Relaxed point defects in SrNb2O6 (P21/c)

Each is one defect in a periodic cell, named by the atoms that it adds and removes. Nearby atoms may have rearranged, and its site needn't be the most stable one. Unless it was free, the lattice is the bulk crystal's, which may come from another functional.

One interstitial Al atom (AlNb16O48Sr8, charge +3), loosely relaxed in HSE06:
73
Lattice="7.717 -5.6007 0.0029 7.717 5.6007 0.0029 -0.0649 0 11.0457" pbc="T T T"
O 7.389 -4 0.238
O 4.153 1.613 0.253
O 7.462 1.584 0.325
O 11.82 1.581 0.344
Sr 9.625 0.208 0.451
O 5.782 -2.01 1.497
O 5.794 3.602 1.498
Nb 7.634 -2.68 1.571
Nb 3.902 -2.572 1.591
Nb 11.729 -2.649 1.592
Nb 7.759 3.005 1.58
O 9.623 -3.432 1.653
O 9.644 2.67 1.675
O 3.35 -0.584 2.297
Al 1.923 0.512 2.265
O 8.205 5.027 2.281
O 8.158 -0.851 2.382
O 11.086 -0.855 2.385
O 7.299 -3.605 3.192
O 4.237 2.001 3.213
O 7.32 2.02 3.162
O 11.939 2.02 3.177
O 5.778 -0.261 3.886
O 13.45 -0.272 3.872
Nb 7.781 0.174 3.925
Nb 11.42 0.175 3.931
O 1.913 0.731 4.03
Nb 7.534 -5.448 4.062
Nb 3.962 0.167 4.104
O 9.615 0.826 4.096
Sr 5.79 -2.6 5.126
Sr 5.76 2.984 5.131
O 3.6 -1.271 5.3
O 7.973 -1.207 5.251
O 11.278 -1.209 5.252
O 7.93 4.334 5.272
O 7.426 -4.377 5.765
O 4.081 1.219 5.803
O 7.429 1.223 5.799
O 11.822 1.231 5.801
Sr 9.628 -3.013 5.935
Sr 9.627 2.605 5.995
O 13.498 -0.776 6.948
O 5.758 -0.758 6.971
Nb 11.687 -0.182 7.1
Nb 7.791 -0.147 7.115
Nb 7.699 5.422 7.132
Nb 3.997 -0.238 7.165
O 1.867 0.189 7.191
O 9.636 0.239 7.173
O 8.025 -2.021 7.821
O 11.166 -1.994 7.84
O 3.353 -1.943 7.985
O 8.102 3.632 7.977
O 7.345 -4.838 8.741
O 7.282 0.738 8.748
O 11.955 0.755 8.748
O 4.1 0.768 8.764
O 5.711 -2.58 9.402
O 5.708 2.998 9.407
Nb 7.566 -2.888 9.46
Nb 11.401 2.518 9.517
Nb 7.533 2.575 9.477
Nb 3.652 2.691 9.491
O 9.562 -3.445 9.567
O 9.585 2.052 9.659
Sr 1.86 -0.199 9.827
Sr 5.696 -0.197 10.697
Sr 13.446 -0.201 10.694
O 3.583 -1.594 10.798
O 7.909 -1.562 10.813
O 11.232 -1.542 10.823
O 7.854 4.007 10.79

One interstitial Al atom (AlNb16O48Sr8, charge +2, atomic moments summing to 0.9 μB), relaxed in HSE06:
73
Lattice="7.717 -5.6007 0.0029 7.717 5.6007 0.0029 -0.0649 0 11.0457" pbc="T T T"
O 7.421 -4.007 0.262
O 11.893 1.524 0.315
O 7.532 1.571 0.264
Sr 9.677 0.149 0.38
Sr 1.98 0.183 0.478
O 4.62 1.097 0.873
O 5.734 -1.693 1.411
O 5.816 3.611 1.396
Nb 7.59 3.007 1.545
O 9.591 -3.002 1.647
Nb 3.8 -2.702 1.576
Nb 7.746 -2.624 1.577
O 9.684 2.643 1.637
Nb 11.636 -2.662 1.675
Al 5.152 -0.138 2.022
O 8.069 -0.72 2.333
O 11.171 -0.77 2.358
O 8.11 4.856 2.351
O 3.507 -0.741 2.483
O 7.223 -3.555 3.145
O 11.986 2.024 3.192
O 7.31 2.074 3.169
O 4.109 2.103 3.367
O 5.697 -0.036 3.704
Nb 7.569 -5.435 3.909
O 13.436 -0.223 3.889
Nb 7.781 0.25 3.928
Nb 11.46 0.187 3.928
O 9.599 0.846 4.086
Nb 3.546 0.327 4.216
O 1.794 0.868 4.17
Sr 5.697 -2.556 5.083
O 7.847 -1.201 5.209
O 11.242 -1.185 5.246
Sr 5.71 3.011 5.152
O 7.902 4.405 5.241
O 3.514 -1.218 5.343
O 7.348 -4.34 5.799
O 7.376 1.251 5.771
O 11.779 1.292 5.825
O 4.04 1.239 5.904
Sr 9.509 -2.916 5.981
Sr 9.532 2.615 5.965
O 13.408 -0.778 6.954
O 5.694 -0.743 7.028
Nb 7.498 -0.187 7.063
Nb 11.447 -0.078 7.092
O 9.58 0.178 7.099
Nb 7.464 5.434 7.08
Nb 3.654 -0.23 7.233
O 1.848 0.222 7.165
O 11.136 -2.033 7.803
O 3.39 -2.055 7.899
O 8.048 -2.002 7.888
O 8.065 3.621 7.861
O 7.354 0.851 8.625
O 7.277 -4.824 8.71
O 4.112 0.746 8.818
O 11.879 0.709 8.77
Nb 3.893 2.661 9.319
O 5.749 -2.66 9.401
O 5.747 2.926 9.414
Nb 7.872 -3.04 9.476
Nb 7.886 2.64 9.463
Nb 11.632 2.602 9.501
O 9.63 1.991 9.638
O 9.651 -3.628 9.683
Sr 5.88 -0.244 10.233
Sr 13.487 -0.22 10.606
O 7.953 -1.581 10.749
O 11.291 -1.803 10.827
O 3.552 -1.611 10.783
O 7.953 4.063 10.768

One interstitial Al atom (AlNb16O48Sr8, charge +1), loosely relaxed in HSE06:
73
Lattice="7.717 -5.6007 0.0029 7.717 5.6007 0.0029 -0.0649 0 11.0457" pbc="T T T"
O 7.512 1.565 0.25
O 7.392 -3.989 0.269
O 11.9 1.528 0.329
Sr 9.66 0.157 0.43
Sr 1.954 0.204 0.464
O 4.537 1.123 0.828
O 5.704 -1.657 1.386
O 5.8 3.512 1.434
O 9.62 -2.995 1.61
Nb 3.823 -2.688 1.585
Nb 7.755 -2.586 1.591
O 9.687 2.617 1.645
Nb 7.661 3.011 1.552
Nb 11.642 -2.596 1.687
Al 5.102 -0.102 1.988
O 8.032 -0.728 2.31
O 8.068 4.874 2.314
O 11.244 -0.799 2.355
O 3.468 -0.715 2.455
O 7.246 -3.526 3.162
O 7.334 2.109 3.215
O 11.989 2.075 3.224
O 4.111 2.109 3.355
O 5.657 -0.043 3.662
Nb 7.584 -5.42 3.908
O 13.461 -0.213 3.883
Nb 7.759 0.29 3.932
Nb 11.491 0.227 3.976
O 9.6 0.772 4.01
Nb 3.555 0.326 4.214
O 1.805 0.887 4.16
Sr 5.723 -2.544 5.098
Sr 5.728 3.031 5.134
O 7.85 -1.195 5.213
O 7.924 4.407 5.234
O 3.512 -1.231 5.329
O 11.265 -1.186 5.261
O 7.348 -4.339 5.821
O 7.375 1.252 5.781
O 11.794 1.289 5.844
O 4.046 1.243 5.89
Sr 9.517 -2.924 5.981
Sr 9.538 2.593 5.954
O 13.434 -0.778 6.956
O 5.691 -0.717 7.041
Nb 7.569 -0.194 7.055
Nb 11.5 -0.102 7.103
O 9.592 0.165 7.096
Nb 7.527 5.431 7.089
Nb 3.713 -0.255 7.218
O 1.864 0.207 7.156
O 11.131 -2.05 7.817
O 3.396 -2.065 7.891
O 8.02 -2.033 7.875
O 8.056 3.587 7.857
O 7.372 0.818 8.642
O 7.289 -4.858 8.733
O 4.102 0.732 8.815
O 11.879 0.691 8.791
Nb 3.851 2.639 9.338
O 5.728 -2.662 9.397
O 5.732 2.912 9.424
Nb 7.814 -3.041 9.484
Nb 7.826 2.617 9.469
Nb 11.581 2.586 9.513
O 9.623 2.003 9.643
O 9.631 -3.611 9.676
Sr 5.865 -0.255 10.211
Sr 13.485 -0.248 10.645
O 7.948 -1.57 10.733
O 11.293 -1.784 10.828
O 3.524 -1.612 10.773
O 7.951 4.053 10.768

One interstitial Ni atom (Nb16NiO48Sr8, charge +2, atomic moments summing to 1.9 μB), loosely relaxed in r2SCAN:
73
Lattice="7.717 -5.6007 0.0029 7.717 5.6007 0.0029 -0.0649 0 11.0457" pbc="T T T"
O 7.447 -4.049 0.315
O 4.248 1.557 0.344
O 11.832 1.556 0.309
Sr 1.975 0.237 0.416
Sr 9.559 0.24 0.413
O 7.295 1.552 0.371
O 5.801 -1.925 1.399
O 5.76 3.565 1.484
Nb 4.01 -2.61 1.582
Nb 7.669 -2.633 1.595
Nb 11.464 -2.408 1.564
Nb 7.891 3.148 1.581
O 9.631 -3.018 1.662
Ni 5.775 1.581 1.726
O 9.67 2.576 1.656
O 3.4 -0.786 2.318
O 8.143 -0.765 2.33
O 11.121 -0.658 2.324
O 8.128 4.923 2.334
O 4.318 1.961 3.071
O 7.218 1.992 3.084
O 7.272 -3.511 3.224
O 11.999 2.073 3.223
O 5.761 -0.227 3.838
O 13.461 -0.2 3.889
Nb 7.631 0.129 3.935
Nb 3.64 0.197 3.927
Nb 7.581 -5.401 4.005
Nb 11.384 0.274 4.028
O 1.885 0.847 4.097
O 9.594 0.861 4.107
Sr 5.756 -2.583 5.148
Sr 5.752 3.007 5.074
O 3.561 -1.242 5.241
O 11.265 -1.23 5.24
O 7.955 4.361 5.24
O 7.96 -1.249 5.258
O 7.408 -4.371 5.821
O 4.099 1.242 5.775
O 7.412 1.231 5.788
O 11.81 1.244 5.826
Sr 9.614 -3.01 5.968
Sr 9.605 2.606 5.979
O 13.483 -0.819 6.949
O 5.765 -0.806 6.977
Nb 3.975 -0.209 7.057
Nb 7.775 -0.164 7.095
Nb 11.706 -0.226 7.138
O 1.901 0.204 7.158
O 9.62 0.213 7.165
Nb 7.764 5.423 7.151
O 8.074 -2.061 7.849
O 3.396 -2.035 7.853
O 11.121 -2.048 7.868
O 8.052 3.529 7.862
O 4.216 0.784 8.7
O 7.267 0.761 8.726
O 7.291 -4.9 8.766
O 11.918 0.737 8.754
Nb 7.597 -2.984 9.446
O 5.721 -2.664 9.402
Nb 7.551 2.603 9.443
O 5.712 3.065 9.435
Nb 3.673 2.553 9.453
Nb 11.336 2.582 9.464
O 9.601 -3.619 9.661
O 9.537 1.991 9.664
Sr 5.71 -0.319 10.406
Sr 13.432 -0.202 10.659
O 3.525 -1.575 10.752
O 7.915 -1.585 10.751
O 11.195 -1.565 10.799
O 7.951 4.014 10.805

One interstitial Ni atom (Nb16NiO48Sr8, charge +4), loosely relaxed in r2SCAN:
73
Lattice="7.717 -5.6007 0.0029 7.717 5.6007 0.0029 -0.0649 0 11.0457" pbc="T T T"
O 7.449 -4.08 0.314
O 11.809 1.528 0.315
Sr 1.971 0.2 0.386
Sr 9.552 0.201 0.391
O 4.377 1.405 0.744
O 7.165 1.411 0.747
O 5.786 -1.967 1.417
O 5.766 3.412 1.548
Nb 7.606 -2.66 1.592
Nb 3.983 -2.647 1.593
Nb 11.362 -2.465 1.561
Nb 7.919 3.133 1.572
O 9.619 -3.114 1.661
O 9.659 2.503 1.663
Ni 5.77 1.625 2.075
O 11.143 -0.685 2.31
O 8.099 4.918 2.309
O 3.337 -0.854 2.355
O 8.227 -0.857 2.369
O 7.264 -3.528 3.242
O 4.351 2.093 3.215
O 7.186 2.112 3.215
O 11.997 2.061 3.243
O 5.784 0.056 3.351
O 13.454 -0.19 3.9
Nb 7.752 0.142 3.908
Nb 3.653 0.178 3.913
Nb 7.604 -5.407 3.981
Nb 11.449 0.237 3.992
O 1.905 0.845 4.066
O 9.584 0.865 4.056
Sr 5.751 -2.643 5.184
O 3.644 -1.241 5.204
O 7.852 -1.245 5.208
O 11.26 -1.211 5.233
Sr 5.758 3.015 5.214
O 7.955 4.383 5.235
O 7.424 -4.356 5.815
O 4.102 1.212 5.791
O 7.4 1.196 5.787
O 11.783 1.255 5.821
Sr 9.602 -2.995 5.903
Sr 9.61 2.614 5.923
O 5.756 -0.818 7.001
O 13.468 -0.764 6.979
Nb 3.97 -0.213 7.087
Nb 7.739 -0.178 7.113
Nb 11.678 -0.176 7.122
O 1.906 0.181 7.144
O 9.593 0.184 7.138
Nb 7.757 5.466 7.13
O 3.383 -2.052 7.85
O 8.064 -2.077 7.837
O 11.109 -2.075 7.784
O 8.016 3.498 7.782
O 7.322 -4.915 8.783
O 7.271 0.739 8.78
O 11.864 0.718 8.777
O 4.205 0.759 8.761
Nb 3.683 2.577 9.33
Nb 7.581 2.603 9.332
Nb 7.598 -2.991 9.448
O 5.714 -2.696 9.418
Nb 11.339 2.585 9.469
O 5.706 2.99 9.471
O 9.636 -3.607 9.685
O 9.502 2.002 9.689
Sr 5.705 -0.308 10.517
Sr 13.423 -0.21 10.638
O 11.235 -1.666 10.811
O 3.519 -1.599 10.773
O 7.908 -1.61 10.775
O 7.912 3.92 10.809

One interstitial Ni atom (Nb16NiO48Sr8, charge +1, atomic moments summing to 1 μB), loosely relaxed in r2SCAN:
73
Lattice="7.717 -5.6007 0.0029 7.717 5.6007 0.0029 -0.0649 0 11.0457" pbc="T T T"
O 7.476 -4.05 0.307
O 4.272 1.549 0.339
O 7.278 1.554 0.35
O 11.803 1.553 0.305
Sr 1.975 0.229 0.438
Sr 9.581 0.227 0.448
O 5.802 -1.982 1.402
Nb 11.71 -2.434 1.536
O 5.77 3.882 1.451
O 9.674 -2.99 1.643
Nb 4.031 -2.596 1.584
Nb 7.802 -2.647 1.602
O 9.614 2.595 1.644
Nb 7.813 3.107 1.566
Ni 5.785 1.411 1.739
O 3.403 -0.786 2.326
O 8.111 -0.746 2.331
O 8.141 4.908 2.349
O 11.081 -0.707 2.361
O 4.345 1.955 3.099
O 7.178 1.996 3.113
O 7.299 -3.516 3.227
O 11.965 2.058 3.225
O 5.748 -0.268 3.902
O 13.453 -0.185 3.911
Nb 7.605 0.145 3.941
Nb 3.648 0.203 3.936
Nb 7.581 -5.406 3.97
Nb 11.356 0.251 3.986
O 1.892 0.848 4.108
O 9.572 0.865 4.122
Sr 5.75 -2.595 5.126
Sr 5.747 3.016 5.103
O 11.259 -1.229 5.247
O 7.949 4.365 5.24
O 3.548 -1.241 5.251
O 7.96 -1.244 5.264
O 7.409 -4.362 5.824
O 4.102 1.243 5.791
O 7.393 1.234 5.802
O 11.799 1.252 5.833
Sr 9.608 -3.009 5.959
Sr 9.599 2.606 5.973
O 5.76 -0.828 6.981
O 13.477 -0.815 6.958
Nb 3.973 -0.213 7.07
Nb 7.764 -0.171 7.098
Nb 11.695 -0.21 7.112
Nb 7.764 5.428 7.126
O 1.904 0.202 7.154
O 9.609 0.215 7.166
O 8.075 -2.061 7.858
O 3.386 -2.036 7.865
O 11.104 -2.05 7.854
O 8.053 3.525 7.851
O 7.302 -4.891 8.746
O 11.896 0.746 8.739
O 4.218 0.78 8.704
O 7.254 0.758 8.723
O 5.72 -2.687 9.417
Nb 3.663 2.574 9.443
Nb 7.544 2.613 9.437
O 5.704 3.064 9.405
Nb 7.603 -2.987 9.458
Nb 11.318 2.576 9.476
O 9.599 -3.633 9.658
O 9.526 1.976 9.665
Sr 5.715 -0.333 10.427
Sr 13.438 -0.142 10.582
O 3.52 -1.569 10.754
O 7.922 -1.576 10.754
O 11.215 -1.567 10.777
O 7.934 4.018 10.783

One interstitial Ni atom (Nb16NiO48Sr8, charge +3, atomic moments summing to 0.9 μB), loosely relaxed in r2SCAN:
73
Lattice="7.717 -5.6007 0.0029 7.717 5.6007 0.0029 -0.0649 0 11.0457" pbc="T T T"
O 7.473 -4.075 0.335
O 11.798 1.529 0.327
Sr 2 0.229 0.427
Sr 9.524 0.232 0.432
O 4.356 1.535 0.414
O 7.181 1.531 0.429
O 5.794 -1.963 1.408
O 5.762 3.607 1.516
Nb 3.995 -2.639 1.598
Nb 7.647 -2.65 1.608
Nb 11.424 -2.371 1.572
Nb 7.894 3.197 1.585
O 9.649 -3.04 1.683
Ni 5.767 1.615 1.692
O 9.643 2.554 1.681
O 3.389 -0.822 2.332
O 11.108 -0.651 2.341
O 8.154 -0.804 2.351
O 8.145 4.929 2.356
O 4.406 1.892 2.98
O 7.118 1.918 2.985
O 7.279 -3.514 3.25
O 11.992 2.063 3.246
O 5.76 -0.287 3.879
O 13.46 -0.193 3.906
Nb 3.643 0.152 3.941
Nb 7.572 -5.393 4.031
Nb 7.617 0.077 3.955
Nb 11.364 0.283 4.052
O 1.907 0.844 4.102
O 9.571 0.862 4.108
Sr 5.752 3.004 5.082
Sr 5.749 -2.601 5.181
O 11.263 -1.235 5.246
O 7.95 4.353 5.247
O 3.551 -1.266 5.257
O 7.963 -1.279 5.281
O 7.415 -4.376 5.84
O 4.107 1.222 5.768
O 7.41 1.208 5.776
O 11.795 1.241 5.845
Sr 9.617 -3.026 5.974
Sr 9.596 2.597 5.994
O 5.761 -0.815 7
O 13.481 -0.818 6.961
Nb 3.971 -0.219 7.067
Nb 7.771 -0.183 7.102
Nb 11.703 -0.229 7.144
O 1.905 0.181 7.167
O 9.612 0.198 7.177
Nb 7.764 5.416 7.159
O 8.072 -2.068 7.873
O 11.118 -2.071 7.86
O 3.4 -2.046 7.875
O 8.039 3.504 7.856
O 4.218 0.777 8.718
O 7.257 0.756 8.742
O 7.316 -4.924 8.786
O 11.894 0.716 8.77
O 5.723 -2.722 9.432
Nb 3.696 2.552 9.426
Nb 7.54 2.589 9.418
O 5.708 3.087 9.44
Nb 7.607 -3.007 9.464
Nb 11.321 2.563 9.479
O 9.63 -3.621 9.693
O 9.509 1.986 9.693
Sr 5.705 -0.37 10.404
Sr 13.429 -0.187 10.655
O 3.522 -1.598 10.768
O 7.911 -1.605 10.772
O 11.195 -1.593 10.819
O 7.95 3.982 10.823

One interstitial Ni atom (Nb32NiO96Sr16), loosely relaxed in r2SCAN:
145
Lattice="-7.6521 0 -11.0486 7.7819 0 -11.0428 7.717 -11.2014 0.0029" pbc="T T T"
O 5.921 -7.582 -20.671
O 2.046 -3.271 -20.421
O 3.541 -6.372 -19.767
O 0.455 -0.69 -19.755
Ni 2.103 -1.641 -19.596
O 4.382 -9.168 -18.882
O 7.405 -9.112 -18.866
O 4.436 -3.594 -18.891
O 5.875 -5.838 -18.2
Nb 3.787 -5.387 -18.156
O -1.849 -0.199 -18.177
Nb 7.714 -10.99 -18.091
O 9.722 -10.322 -17.964
O 2.004 -4.772 -17.973
Sr 5.867 -8.185 -16.974
O 3.678 -6.83 -16.852
O 8.085 -6.841 -16.846
O 0.373 -1.224 -16.833
O 3.675 -1.229 -16.839
O 4.217 -9.962 -16.266
O -0.19 -4.36 -16.279
O 4.223 -4.348 -16.283
O 7.521 -9.953 -16.245
Sr 2.019 -8.6 -16.134
Sr 9.731 -8.592 -16.109
Sr 2.016 -3.006 -16.127
O 5.891 -6.42 -15.144
O -1.822 -0.82 -15.138
Nb 0.168 -5.757 -14.976
Nb 4.11 -5.792 -14.994
Nb 7.885 -5.768 -14.979
Nb -3.607 -0.209 -14.976
Nb 4.111 -0.214 -14.963
O 9.744 -10.975 -14.91
O 2.028 -5.378 -14.93
Nb 0.173 -0.171 -14.942
O 0.472 -7.655 -14.259
O 3.525 -7.623 -14.258
O 8.197 -7.663 -14.238
O 0.489 -2.057 -14.242
O 3.509 -2.029 -14.238
O 4.343 -10.437 -13.351
O -0.336 -4.857 -13.365
O 7.374 -4.863 -13.373
O 4.354 -4.826 -13.37
O 7.378 -10.471 -13.335
O 12.072 -10.44 -13.348
O 5.84 -8.178 -12.691
O -1.875 -2.57 -12.687
O 5.835 -2.573 -12.682
Nb -0.026 -8.558 -12.648
Nb 3.776 -8.585 -12.637
Nb 7.7 -8.57 -12.63
Nb 11.474 -8.611 -12.614
Nb -3.956 -3.027 -12.628
Nb -0.024 -2.964 -12.627
Nb 3.756 -3.007 -12.617
Nb 7.691 -2.984 -12.64
O 1.979 -9.187 -12.508
O 9.69 -9.23 -12.461
O 1.976 -3.627 -12.472
Sr -1.86 -5.82 -11.48
Sr 5.84 -5.815 -11.477
Sr 5.844 -0.209 -11.458
Sr -1.879 -0.215 -11.438
O 0.332 -7.17 -11.335
O 3.644 -7.153 -11.338
O 8.045 -7.174 -11.328
O 11.366 -7.168 -11.327
O -4.095 -1.589 -11.319
O 0.34 -1.566 -11.328
O 3.633 -1.561 -11.327
O 8.059 -1.592 -11.312
Sr 1.976 -10.943 -10.783
O -0.221 -9.635 -10.766
O 4.182 -9.631 -10.768
O -3.494 -4.071 -10.81
O 7.478 -4.074 -10.799
O -0.211 -4.044 -10.765
O 4.178 -4.045 -10.757
O 7.491 -9.639 -10.748
O 11.903 -9.645 -10.748
Sr 9.696 -10.996 -10.61
Sr 1.978 -5.397 -10.627
Sr 9.695 -5.42 -10.648
O 5.856 -7.579 -9.628
O -1.832 -2.005 -9.635
O 5.824 -1.987 -9.633
Nb 4.073 -8.195 -9.463
Nb 11.792 -8.198 -9.454
Nb 7.744 -2.66 -9.471
Nb -3.646 -2.644 -9.489
Nb 4.02 -2.61 -9.456
O 1.992 -8.635 -9.419
O 9.708 -8.619 -9.407
Nb 0.135 -8.243 -9.448
Nb 7.849 -8.239 -9.442
O 1.987 -3.02 -9.408
Nb 0.101 -2.637 -9.449
O 3.474 -6.371 -8.727
O 0.452 -6.348 -8.732
O 8.164 -6.343 -8.723
O 3.477 -0.767 -8.708
O -4.074 -0.665 -8.744
O 0.449 -0.744 -8.713
O 4.328 -9.13 -7.827
O 7.356 -9.139 -7.829
O -0.361 -3.553 -7.834
O 4.313 -3.572 -7.842
O 7.297 -3.55 -7.834
O 5.805 -5.83 -7.154
Nb 7.672 -11.036 -7.102
Nb 11.437 -10.993 -7.087
Nb -0.054 -5.448 -7.118
Nb 3.726 -5.405 -7.101
Nb 7.664 -5.436 -7.115
O -1.902 -0.191 -7.116
Nb 3.734 -10.941 -7.04
O 9.66 -10.365 -6.927
O 1.945 -4.787 -6.942
Sr 5.831 -8.191 -5.933
Sr -1.895 -2.589 -5.945
Sr 5.812 -2.591 -5.932
O 3.613 -6.849 -5.806
O 8.022 -6.831 -5.805
O 0.31 -1.235 -5.798
O 3.611 -1.239 -5.799
O 7.475 -9.963 -5.214
O 4.165 -9.948 -5.208
O -0.251 -4.369 -5.24
O 4.156 -4.365 -5.238
Sr 1.954 -3.012 -5.095
O 5.827 -6.427 -4.101
O -1.891 -0.822 -4.089
O 9.683 -10.988 -3.866
Nb 4.045 -5.813 -3.949
O 1.963 -5.391 -3.887
Nb 0.11 -0.166 -3.92
O 3.449 -7.636 -3.19
O 0.415 -2.063 -3.201
O 3.456 -2.035 -3.196
O 7.333 -10.469 -2.296
O 4.295 -4.838 -2.335
O 5.769 -8.184 -1.643
O 1.909 -3.632 -1.439

One interstitial Ni atom (Nb16NiO48Sr8, charge +4), relaxed in HSE06:
73
Lattice="7.717 -5.6007 0.0029 7.717 5.6007 0.0029 -0.0649 0 11.0457" pbc="T T T"
O 7.462 -4.072 0.306
O 11.8 1.539 0.305
Sr 1.977 0.199 0.388
Sr 9.55 0.197 0.391
O 4.386 1.399 0.769
O 7.158 1.406 0.775
O 5.788 -2.004 1.416
O 9.629 -3.098 1.645
Nb 3.989 -2.654 1.59
Nb 7.607 -2.668 1.588
Nb 11.369 -2.483 1.56
Nb 7.921 3.113 1.576
O 5.768 3.381 1.58
O 9.656 2.509 1.65
Ni 5.772 1.623 2.089
O 11.16 -0.715 2.325
O 8.085 4.883 2.33
O 3.359 -0.876 2.378
O 8.205 -0.878 2.391
O 7.288 -3.553 3.217
O 11.976 2.037 3.22
O 4.359 2.083 3.211
O 7.175 2.105 3.213
O 5.788 0.057 3.368
O 13.453 -0.168 3.913
Nb 7.735 0.134 3.91
Nb 3.655 0.174 3.916
Nb 7.592 -5.422 3.982
Nb 11.433 0.226 3.99
O 1.912 0.811 4.066
O 9.577 0.833 4.055
Sr 5.748 -2.65 5.175
O 3.654 -1.231 5.212
O 7.837 -1.237 5.212
O 11.269 -1.201 5.234
Sr 5.757 3.014 5.225
O 7.94 4.392 5.244
O 7.436 -4.359 5.802
O 4.093 1.207 5.791
O 7.41 1.191 5.787
O 11.768 1.251 5.807
Sr 9.604 -2.99 5.895
Sr 9.606 2.621 5.918
O 5.752 -0.787 7
O 13.463 -0.731 6.976
Nb 3.978 -0.207 7.078
Nb 7.748 -0.17 7.106
Nb 11.684 -0.161 7.112
O 1.901 0.167 7.134
O 9.587 0.169 7.126
Nb 7.767 5.482 7.121
O 11.126 -2.054 7.791
O 7.994 3.524 7.795
O 8.043 -2.058 7.852
O 3.399 -2.033 7.869
O 4.193 0.78 8.74
O 7.342 -4.885 8.761
O 11.843 0.747 8.751
O 7.294 0.759 8.765
Nb 3.681 2.585 9.32
Nb 7.575 2.613 9.326
Nb 7.587 -2.976 9.45
O 5.718 -2.693 9.426
Nb 11.328 2.598 9.474
O 5.712 2.972 9.467
O 9.646 -3.582 9.679
O 9.5 2.027 9.685
Sr 5.707 -0.296 10.514
Sr 13.423 -0.198 10.62
O 11.265 -1.686 10.821
O 3.53 -1.601 10.777
O 7.899 -1.615 10.78
O 7.891 3.901 10.823

One interstitial Ni atom (Nb16NiO48Sr8, charge +3, atomic moments summing to 0.9 μB), loosely relaxed in HSE06:
73
Lattice="7.717 -5.6007 0.0029 7.717 5.6007 0.0029 -0.0649 0 11.0457" pbc="T T T"
O 7.489 -4.068 0.331
O 11.787 1.537 0.322
Sr 2.012 0.228 0.428
Sr 9.515 0.232 0.431
O 4.35 1.539 0.412
O 7.185 1.533 0.428
O 5.796 -1.996 1.409
O 5.756 3.582 1.516
Nb 7.653 -2.658 1.607
Nb 4.002 -2.644 1.595
Nb 11.433 -2.381 1.566
Nb 7.891 3.181 1.579
O 9.655 -3.021 1.667
Ni 5.766 1.615 1.687
O 9.636 2.57 1.666
O 3.409 -0.841 2.352
O 8.135 -0.824 2.369
O 11.126 -0.679 2.357
O 8.125 4.897 2.373
O 4.4 1.877 2.963
O 7.122 1.901 2.968
O 7.3 -3.538 3.23
O 11.973 2.042 3.226
O 5.766 -0.271 3.885
O 13.464 -0.181 3.92
Nb 3.641 0.147 3.943
Nb 7.566 -5.406 4.037
Nb 7.61 0.07 3.958
Nb 11.356 0.276 4.056
O 1.913 0.816 4.098
O 9.573 0.834 4.106
Sr 5.75 2.999 5.097
Sr 5.747 -2.604 5.176
O 3.56 -1.257 5.262
O 7.95 -1.272 5.286
O 11.272 -1.225 5.253
O 7.938 4.358 5.256
O 7.427 -4.382 5.832
O 4.096 1.212 5.764
O 7.423 1.199 5.771
O 11.783 1.234 5.837
Sr 9.618 -3.021 5.976
Sr 9.596 2.604 5.999
O 5.756 -0.786 6.999
O 13.477 -0.783 6.966
Nb 3.976 -0.213 7.064
Nb 7.777 -0.175 7.101
Nb 11.707 -0.22 7.143
O 1.9 0.168 7.154
O 9.605 0.184 7.164
Nb 7.771 5.427 7.157
O 11.135 -2.051 7.882
O 3.419 -2.027 7.897
O 8.05 -2.047 7.892
O 8.019 3.527 7.877
O 4.201 0.796 8.698
O 7.275 0.777 8.725
O 7.337 -4.901 8.769
O 11.875 0.736 8.752
O 5.729 -2.728 9.442
Nb 3.693 2.554 9.427
Nb 7.533 2.594 9.42
O 5.712 3.075 9.449
Nb 7.6 -2.997 9.468
Nb 11.316 2.571 9.483
O 9.634 -3.594 9.691
O 9.512 2.012 9.691
Sr 5.703 -0.363 10.385
Sr 13.429 -0.179 10.653
O 3.536 -1.607 10.774
O 7.899 -1.612 10.779
O 11.207 -1.602 10.828
O 7.938 3.973 10.832

One interstitial Ni atom (Nb16NiO48Sr8, charge +2, atomic moments summing to 1.9 μB), loosely relaxed in HSE06:
73
Lattice="7.717 -5.6007 0.0029 7.717 5.6007 0.0029 -0.0649 0 11.0457" pbc="T T T"
O 7.461 -4.041 0.312
O 4.229 1.558 0.327
O 11.822 1.565 0.306
Sr 1.985 0.238 0.42
Sr 9.552 0.241 0.415
O 7.311 1.554 0.356
O 5.805 -1.952 1.398
O 5.752 3.531 1.483
O 9.64 -2.992 1.642
Nb 4.02 -2.614 1.58
Nb 7.677 -2.639 1.592
Nb 11.478 -2.414 1.557
O 9.665 2.601 1.639
Nb 7.889 3.135 1.574
Ni 5.774 1.538 1.727
O 3.423 -0.803 2.338
O 11.139 -0.687 2.345
O 8.124 -0.783 2.35
O 8.106 4.891 2.353
O 4.292 1.939 3.053
O 7.241 1.972 3.064
O 7.292 -3.532 3.203
O 11.982 2.053 3.203
O 5.769 -0.203 3.848
O 13.464 -0.183 3.907
Nb 7.626 0.124 3.94
Nb 3.629 0.195 3.931
Nb 7.571 -5.413 4.012
Nb 11.374 0.267 4.035
O 1.885 0.82 4.099
O 9.597 0.837 4.113
Sr 5.755 -2.584 5.143
Sr 5.751 3.002 5.077
O 3.57 -1.233 5.248
O 11.275 -1.221 5.248
O 7.94 4.365 5.249
O 7.949 -1.242 5.265
O 7.419 -4.377 5.816
O 4.087 1.236 5.77
O 7.426 1.225 5.785
O 11.799 1.238 5.822
Sr 9.614 -3.002 5.973
Sr 9.606 2.615 5.988
O 5.76 -0.777 6.976
O 13.48 -0.79 6.954
Nb 3.981 -0.204 7.05
Nb 7.786 -0.156 7.09
Nb 11.716 -0.219 7.137
O 1.896 0.185 7.145
Nb 7.772 5.431 7.149
O 9.616 0.196 7.154
O 3.419 -2.015 7.878
O 8.049 -2.039 7.87
O 11.139 -2.026 7.894
O 8.032 3.551 7.886
O 7.312 -4.877 8.748
O 4.198 0.806 8.675
O 7.285 0.783 8.706
O 11.9 0.758 8.734
O 5.726 -2.672 9.414
Nb 7.54 2.609 9.45
O 5.716 3.049 9.442
Nb 7.588 -2.975 9.452
Nb 3.665 2.557 9.461
Nb 11.327 2.589 9.472
O 9.603 -3.596 9.656
O 9.54 2.013 9.659
Sr 5.708 -0.319 10.364
Sr 13.432 -0.197 10.661
O 3.54 -1.581 10.756
O 7.902 -1.589 10.755
O 11.208 -1.569 10.806
O 7.937 4.009 10.813
